Relaxed structures from a DFT study of O on C's site at the 90° Shockley partial in C (Fd-3m)

They can include metastable forms and reference structures, such as a clean host or a free molecule. Learned potentials proposed many of the starting structures, and made any amorphous part.

The defect in the dipole's cell (C575O, charge +1, net moment 1 μB), relaxed in r2SCAN:
576
Lattice="12.3639 -12.4029 0.0097 13.8274 12.4029 -0.0127 0 0 10.0687" pbc="T T T"
C 12.924 -10.568 0.021
C 14.336 -10.036 0.02
C 9.91 -8.525 0.017
C 14.276 -8.493 0.014
C 11.362 -7.993 0.015
C 15.7 -7.962 0.008
C 6.919 -6.467 0.013
C 11.338 -6.441 0.01
C 15.685 -6.437 0.005
C 8.393 -5.93 0.005
C 12.797 -5.925 0.009
C 12.816 -4.38 0.006
C 5.402 -3.85 0.005
C 14.282 -3.873 0.003
C 18.578 -3.94 0.008
C 9.896 -3.843 0.005
C 18.597 -2.422 0.007
C 22.818 -2.403 0.012
C 9.959 -2.288 0.007
C 2.361 -1.815 0.019
C 11.476 -1.789 0.004
C 24.083 -0.285 -0.002
C 2.198 -0.247 0.037
C 11.628 -0.243 0.014
C 22.595 0.208 0.006
C 0.71 0.265 0.023
C 4.981 0.317 0.048
C 13.115 0.261 -0.001
C 13.254 1.807 0.002
C 22.364 1.764 0.021
C 4.834 1.893 0.008
C 8.998 1.931 0.016
C 19.256 2.212 0.021
C 14.744 2.313 -0.003
C 23.809 2.329 0.012
C 10.431 2.379 0.004
C 19.269 3.806 0.01
C 10.486 3.905 0.003
C 14.817 3.859 0
C 20.756 4.343 0.007
C 11.933 4.398 0.001
C 16.302 4.362 0
C 11.954 5.93 0.002
C 16.319 5.92 0.001
C 7.637 5.95 -0.006
C 9.077 6.443 0.008
C 13.4 6.442 0.001
C 17.789 6.439 0.003
C 9.072 7.957 0.019
C 13.382 7.984 0.002
C 17.768 8.007 -0.001
C 10.496 8.475 0.003
C 14.821 8.506 0.001
C 14.757 10.053 0.003
C 11.852 10.55 -0.001
C 20.016 -1.982 0.065
O 20.082 -0.514 0.151
C 8.776 0.448 0.172
C 7.274 0.459 0.842
C 6.947 1.946 1.138
C 7.661 -3.816 1.234
C 7.673 -2.233 1.204
C 9.263 -1.74 1.248
C 18.08 -0.321 1.227
C 15.292 0.241 1.235
C 15.447 1.783 1.249
C 16.977 2.275 1.25
C 8.327 2.477 1.247
C 5.482 4.46 1.229
C 10.755 -10.584 1.279
C 12.179 -10.049 1.278
C 12.109 -8.503 1.274
C 16.425 -8.469 1.261
C 9.15 -8.028 1.275
C 13.544 -7.981 1.271
C 9.128 -6.452 1.267
C 13.524 -6.439 1.267
C 17.841 -6.437 1.251
C 19.285 -5.952 1.261
C 6.179 -5.943 1.27
C 10.602 -5.927 1.269
C 14.969 -5.925 1.264
C 10.616 -4.366 1.266
C 14.988 -4.391 1.262
C 19.288 -4.449 1.269
C 6.17 -4.35 1.26
C 12.101 -3.86 1.266
C 16.439 -3.895 1.259
C 20.717 -3.942 1.297
C 16.496 -2.358 1.255
C 20.706 -2.414 1.329
C 3.131 -2.322 1.278
C 12.169 -2.313 1.265
C 17.946 -1.888 1.261
C 22.12 -1.899 1.283
C 4.59 -1.762 1.285
C 13.66 -1.808 1.259
C 22.121 -0.415 1.272
C 13.796 -0.263 1.252
C 4.438 -0.199 1.345
C 9.516 -0.189 1.31
C 24.752 0.25 1.265
C 2.894 0.293 1.308
C 10.973 0.284 1.281
C 19.928 1.671 1.309
C 11.102 1.834 1.266
C 2.714 1.856 1.272
C 21.552 2.211 1.279
C 12.566 2.331 1.262
C 4.101 2.404 1.26
C 17.032 3.832 1.256
C 21.495 3.813 1.268
C 12.636 3.873 1.26
C 8.347 3.963 1.255
C 18.53 4.329 1.269
C 9.784 4.43 1.26
C 14.103 4.38 1.259
C 9.798 5.943 1.264
C 14.125 5.926 1.259
C 18.535 5.919 1.262
C 11.236 6.445 1.261
C 15.586 6.44 1.259
C 11.223 7.972 1.263
C 15.566 7.994 1.26
C 12.648 8.496 1.261
C 17.021 8.526 1.26
C 12.591 10.037 1.26
C 14.004 10.568 1.26
C 13.861 12.139 1.262
C 19.52 0.17 1.479
C 7.371 -0.158 2.316
C 6.206 2.471 2.435
C 12.929 -10.567 2.538
C 14.339 -10.034 2.538
C 9.913 -8.524 2.533
C 14.278 -8.493 2.53
C 11.364 -7.992 2.531
C 15.701 -7.967 2.524
C 6.918 -6.468 2.528
C 11.339 -6.441 2.527
C 15.686 -6.441 2.522
C 8.391 -5.926 2.522
C 12.798 -5.925 2.525
C 17.122 -5.938 2.514
C 12.817 -4.38 2.523
C 17.135 -4.427 2.517
C 8.395 -4.341 2.512
C 18.574 -3.961 2.52
C 14.282 -3.873 2.52
C 5.433 -3.821 2.524
C 9.89 -3.837 2.525
C 18.591 -2.476 2.527
C 22.829 -2.406 2.54
C 9.942 -2.278 2.529
C 14.35 -2.332 2.516
C 5.391 -2.221 2.516
C 2.354 -1.817 2.533
C 11.47 -1.785 2.529
C 15.813 -1.835 2.511
C 7.02 -1.699 2.451
C 15.939 -0.287 2.497
C 24.098 -0.285 2.531
C 2.193 -0.246 2.543
C 11.621 -0.242 2.543
C 17.397 0.186 2.472
C 22.594 0.212 2.515
C 0.718 0.265 2.531
C 13.118 0.262 2.526
C 17.655 1.733 2.53
C 13.256 1.807 2.519
C 22.366 1.766 2.524
C 4.809 1.942 2.526
C 8.966 1.88 2.515
C 14.748 2.312 2.513
C 23.812 2.33 2.522
C 10.416 2.356 2.522
C 19.267 3.802 2.542
C 10.477 3.895 2.519
C 14.819 3.859 2.515
C 6.202 3.968 2.47
C 20.758 4.341 2.526
C 11.929 4.392 2.518
C 16.305 4.363 2.515
C 7.632 4.457 2.506
C 11.952 5.926 2.519
C 16.322 5.923 2.516
C 7.638 5.958 2.515
C 9.079 6.447 2.523
C 13.399 6.44 2.518
C 17.797 6.445 2.518
C 9.076 7.958 2.536
C 13.382 7.982 2.518
C 17.779 8.024 2.515
C 10.501 8.473 2.527
C 14.82 8.504 2.518
C 14.755 10.051 2.518
C 11.86 10.549 2.523
C 19.973 -1.939 2.627
C 8.823 0.319 2.552
C 19.257 2.209 2.573
C 5.03 0.446 2.699
C 19.67 -0.465 2.924
C 6.521 0.454 3.376
C 18.14 -0.449 3.606
C 6.85 1.934 3.67
C 5.484 4.456 3.75
C 10.753 -10.586 3.797
C 12.178 -10.05 3.796
C 12.108 -8.504 3.791
C 16.423 -8.463 3.788
C 9.161 -8.009 3.791
C 13.544 -7.982 3.789
C 9.136 -6.444 3.784
C 13.523 -6.441 3.785
C 17.843 -6.437 3.771
C 6.178 -5.944 3.786
C 10.605 -5.922 3.785
C 14.968 -5.928 3.781
C 19.285 -5.947 3.782
C 6.169 -4.353 3.78
C 10.619 -4.365 3.782
C 14.987 -4.396 3.779
C 19.291 -4.444 3.789
C 20.725 -3.952 3.81
C 12.103 -3.86 3.781
C 16.434 -3.903 3.775
C 7.657 -3.817 3.77
C 16.487 -2.378 3.772
C 20.72 -2.446 3.84
C 3.121 -2.331 3.784
C 12.173 -2.314 3.781
C 7.666 -2.23 3.752
C 17.923 -1.93 3.758
C 22.1 -1.892 3.788
C 4.559 -1.763 3.781
C 13.662 -1.807 3.776
C 9.224 -1.74 3.808
C 13.799 -0.261 3.777
C 21.978 -0.318 3.766
C 4.289 -0.192 3.843
C 15.284 0.243 3.762
C 24.768 0.249 3.785
C 2.844 0.287 3.812
C 10.924 0.29 3.815
C 20.138 1.718 3.849
C 11.093 1.834 3.785
C 15.44 1.788 3.773
C 2.709 1.859 3.79
C 12.564 2.329 3.778
C 16.96 2.286 3.771
C 21.595 2.292 3.798
C 4.101 2.419 3.788
C 8.292 2.396 3.757
C 17.026 3.839 3.775
C 21.528 3.846 3.785
C 8.329 3.926 3.764
C 12.636 3.873 3.777
C 18.525 4.34 3.786
C 9.775 4.412 3.775
C 14.103 4.379 3.775
C 9.793 5.933 3.779
C 14.125 5.924 3.776
C 18.532 5.922 3.778
C 11.235 6.436 3.777
C 15.586 6.438 3.775
C 11.225 7.961 3.779
C 15.565 7.991 3.775
C 12.651 8.491 3.778
C 17.017 8.521 3.774
C 12.597 10.033 3.779
C 14.011 10.567 3.779
C 13.876 12.139 3.78
C 9.37 -0.193 3.856
C 20.517 0.177 3.972
C 6.429 -0.178 4.831
C 17.541 0.194 4.95
C 14.278 -8.492 5.049
C 15.701 -7.96 5.043
C 6.919 -6.465 5.047
C 11.339 -6.44 5.045
C 15.687 -6.435 5.04
C 8.393 -5.928 5.039
C 12.798 -5.925 5.043
C 17.128 -5.929 5.032
C 12.817 -4.379 5.041
C 17.144 -4.41 5.035
C 8.4 -4.35 5.028
C 5.402 -3.85 5.039
C 14.283 -3.873 5.037
C 18.591 -3.926 5.044
C 9.896 -3.843 5.039
C 18.629 -2.398 5.049
C 22.828 -2.42 5.041
C 5.343 -2.293 5.03
C 9.959 -2.288 5.041
C 14.351 -2.329 5.034
C 11.476 -1.789 5.039
C 15.823 -1.834 5.024
C 6.797 -1.725 4.963
C 15.987 -0.291 4.993
C 24.097 -0.288 5.034
C 11.628 -0.243 5.048
C 22.648 0.19 5.006
C 13.114 0.261 5.033
C 17.694 1.739 5.002
C 13.253 1.807 5.036
C 4.834 1.893 5.042
C 14.743 2.314 5.031
C 23.813 2.33 5.048
C 10.431 2.38 5.038
C 6.208 2.451 4.967
C 19.268 3.811 5.044
C 10.486 3.905 5.036
C 14.816 3.859 5.034
C 6.198 3.957 4.999
C 20.757 4.348 5.04
C 7.631 4.446 5.02
C 11.933 4.398 5.036
C 16.302 4.363 5.034
C 7.638 5.949 5.027
C 11.955 5.929 5.037
C 16.319 5.92 5.035
C 9.079 6.439 5.04
C 13.401 6.441 5.036
C 17.789 6.439 5.036
C 13.384 7.982 5.037
C 17.769 8.007 5.033
C 10.502 8.464 5.034
C 14.822 8.505 5.036
C 14.759 10.051 5.039
C 11.858 10.543 5.035
C 12.927 -10.568 5.059
C 14.338 -10.036 5.056
C 9.912 -8.523 5.052
C 11.363 -7.992 5.05
C 20.072 -1.935 5.132
C 2.362 -1.815 5.056
C 2.201 -0.247 5.076
C 0.717 0.265 5.064
C 4.982 0.317 5.083
C 22.374 1.761 5.052
C 8.998 1.931 5.05
C 19.258 2.227 5.057
C 9.076 7.948 5.052
C 8.776 0.448 5.207
C 20.4 -0.457 5.418
C 7.274 0.458 5.876
C 21.896 -0.448 6.138
C 7.673 -2.233 6.238
C 18.084 -0.321 6.246
C 6.947 1.945 6.172
C 10.75 -10.587 6.314
C 12.176 -10.051 6.314
C 12.107 -8.505 6.309
C 16.425 -8.47 6.295
C 9.148 -8.027 6.308
C 13.544 -7.982 6.306
C 9.128 -6.451 6.302
C 13.523 -6.44 6.302
C 17.84 -6.439 6.285
C 19.283 -5.957 6.294
C 6.179 -5.942 6.304
C 10.602 -5.926 6.303
C 14.969 -5.925 6.298
C 19.289 -4.458 6.302
C 10.616 -4.366 6.301
C 14.989 -4.391 6.295
C 6.17 -4.349 6.295
C 20.719 -3.97 6.337
C 12.101 -3.86 6.3
C 16.44 -3.894 6.291
C 7.661 -3.815 6.269
C 16.499 -2.357 6.286
C 3.131 -2.323 6.313
C 12.169 -2.313 6.299
C 17.947 -1.882 6.287
C 22.114 -1.943 6.298
C 4.59 -1.762 6.32
C 13.659 -1.807 6.292
C 9.263 -1.74 6.283
C 13.795 -0.263 6.285
C 9.516 -0.189 6.345
C 15.292 0.242 6.267
C 24.74 0.245 6.3
C 2.895 0.292 6.345
C 10.973 0.284 6.315
C 11.102 1.834 6.301
C 15.446 1.784 6.282
C 2.714 1.855 6.307
C 21.538 2.218 6.308
C 12.566 2.331 6.297
C 16.975 2.277 6.282
C 4.101 2.404 6.295
C 8.327 2.477 6.281
C 17.031 3.834 6.289
C 21.493 3.816 6.298
C 12.636 3.874 6.295
C 8.347 3.962 6.29
C 18.527 4.336 6.303
C 9.785 4.428 6.294
C 14.103 4.38 6.293
C 5.481 4.459 6.263
C 9.799 5.939 6.299
C 14.125 5.925 6.294
C 18.533 5.921 6.297
C 11.236 6.443 6.297
C 15.586 6.44 6.294
C 11.223 7.969 6.298
C 15.566 7.993 6.295
C 12.648 8.493 6.296
C 17.021 8.525 6.294
C 12.59 10.033 6.295
C 14.003 10.567 6.297
C 13.856 12.137 6.302
C 20.717 -2.478 6.367
C 4.438 -0.199 6.381
C 19.899 1.695 6.355
C 19.538 0.158 6.458
C 7.371 -0.158 7.351
C 17.121 -5.94 7.548
C 17.132 -4.43 7.55
C 8.394 -4.341 7.546
C 14.349 -2.331 7.549
C 15.812 -1.834 7.541
C 7.021 -1.699 7.486
C 15.939 -0.285 7.528
C 24.033 -0.294 7.536
C 17.397 0.188 7.493
C 22.486 0.2 7.505
C 22.337 1.76 7.546
C 8.966 1.88 7.549
C 14.748 2.313 7.547
C 6.206 2.47 7.469
C 14.818 3.859 7.55
C 6.202 3.966 7.505
C 16.304 4.363 7.55
C 7.632 4.455 7.54
C 7.637 5.954 7.55
C 12.926 -10.568 7.572
C 14.337 -10.035 7.572
C 9.905 -8.529 7.566
C 14.276 -8.494 7.564
C 11.359 -7.996 7.565
C 15.7 -7.968 7.559
C 6.918 -6.467 7.563
C 11.337 -6.443 7.562
C 15.685 -6.443 7.555
C 8.39 -5.926 7.557
C 12.797 -5.927 7.56
C 12.816 -4.381 7.557
C 18.57 -3.965 7.551
C 14.281 -3.874 7.553
C 5.433 -3.821 7.559
C 9.89 -3.837 7.56
C 18.587 -2.481 7.553
C 22.819 -2.401 7.568
C 9.942 -2.278 7.564
C 5.391 -2.221 7.551
C 19.971 -1.954 7.643
C 2.352 -1.818 7.568
C 11.47 -1.785 7.563
C 2.19 -0.247 7.579
C 11.622 -0.242 7.577
C 0.711 0.264 7.566
C 8.823 0.319 7.586
C 13.118 0.262 7.56
C 17.653 1.737 7.561
C 13.257 1.807 7.554
C 4.809 1.942 7.561
C 19.24 2.229 7.6
C 23.798 2.32 7.553
C 10.416 2.356 7.557
C 19.261 3.81 7.58
C 10.477 3.894 7.554
C 20.754 4.343 7.56
C 11.929 4.392 7.554
C 11.952 5.927 7.554
C 16.322 5.924 7.551
C 9.08 6.439 7.562
C 13.399 6.44 7.553
C 17.796 6.446 7.553
C 9.076 7.944 7.573
C 13.381 7.982 7.554
C 17.779 8.024 7.55
C 10.496 8.472 7.562
C 14.819 8.504 7.553
C 14.753 10.05 7.553
C 11.846 10.548 7.552
C 5.031 0.445 7.734
C 19.65 -0.47 7.884
C 6.521 0.454 8.411
C 18.129 -0.449 8.629
C 6.85 1.934 8.704
C 10.739 -10.589 8.826
C 12.171 -10.054 8.828
C 12.104 -8.507 8.825
C 16.422 -8.465 8.822
C 9.157 -8.014 8.824
C 13.542 -7.984 8.823
C 9.134 -6.446 8.818
C 13.521 -6.442 8.819
C 17.841 -6.44 8.805
C 19.282 -5.951 8.816
C 6.178 -5.944 8.821
C 10.604 -5.924 8.819
C 14.966 -5.929 8.815
C 6.169 -4.353 8.815
C 10.619 -4.366 8.816
C 14.984 -4.398 8.812
C 19.284 -4.45 8.821
C 20.718 -3.959 8.844
C 12.103 -3.86 8.816
C 16.43 -3.906 8.807
C 7.657 -3.817 8.804
C 16.481 -2.38 8.802
C 3.12 -2.331 8.819
C 12.173 -2.315 8.816
C 7.666 -2.23 8.786
C 17.914 -1.935 8.783
C 22.079 -1.889 8.827
C 4.558 -1.763 8.815
C 13.662 -1.807 8.81
C 9.224 -1.74 8.842
C 13.8 -0.262 8.812
C 21.92 -0.326 8.817
C 15.286 0.243 8.796
C 24.726 0.249 8.804
C 2.843 0.286 8.845
C 10.924 0.29 8.85
C 11.093 1.834 8.82
C 15.44 1.787 8.808
C 2.708 1.859 8.824
C 12.565 2.329 8.812
C 16.959 2.285 8.805
C 21.582 2.286 8.829
C 4.101 2.419 8.822
C 8.292 2.396 8.792
C 17.025 3.839 8.81
C 21.52 3.843 8.818
C 8.329 3.925 8.799
C 12.636 3.873 8.812
C 18.523 4.343 8.822
C 9.775 4.411 8.811
C 14.103 4.379 8.81
C 5.484 4.455 8.784
C 9.793 5.932 8.816
C 14.125 5.924 8.811
C 18.531 5.923 8.815
C 11.233 6.438 8.814
C 15.585 6.438 8.81
C 11.221 7.967 8.815
C 15.564 7.991 8.81
C 12.647 8.495 8.812
C 17.017 8.521 8.809
C 12.589 10.038 8.811
C 14.004 10.568 8.811
C 13.858 12.137 8.806
C 20.703 -2.45 8.86
C 4.288 -0.192 8.877
C 9.37 -0.193 8.891
C 20.474 0.17 8.887
C 20.116 1.714 8.871
C 6.429 -0.178 9.865
C 6.797 -1.725 9.997
C 15.987 -0.292 10.03
C 17.54 0.193 9.987
C 17.692 1.735 10.038
C 6.208 2.451 10.001
C 6.198 3.957 10.034
C 17.125 -5.932 10.066
C 8.399 -4.351 10.063
C 17.137 -4.417 10.069
C 5.343 -2.293 10.064
C 14.351 -2.33 10.068
C 15.822 -1.834 10.058
C 7.631 4.447 10.055
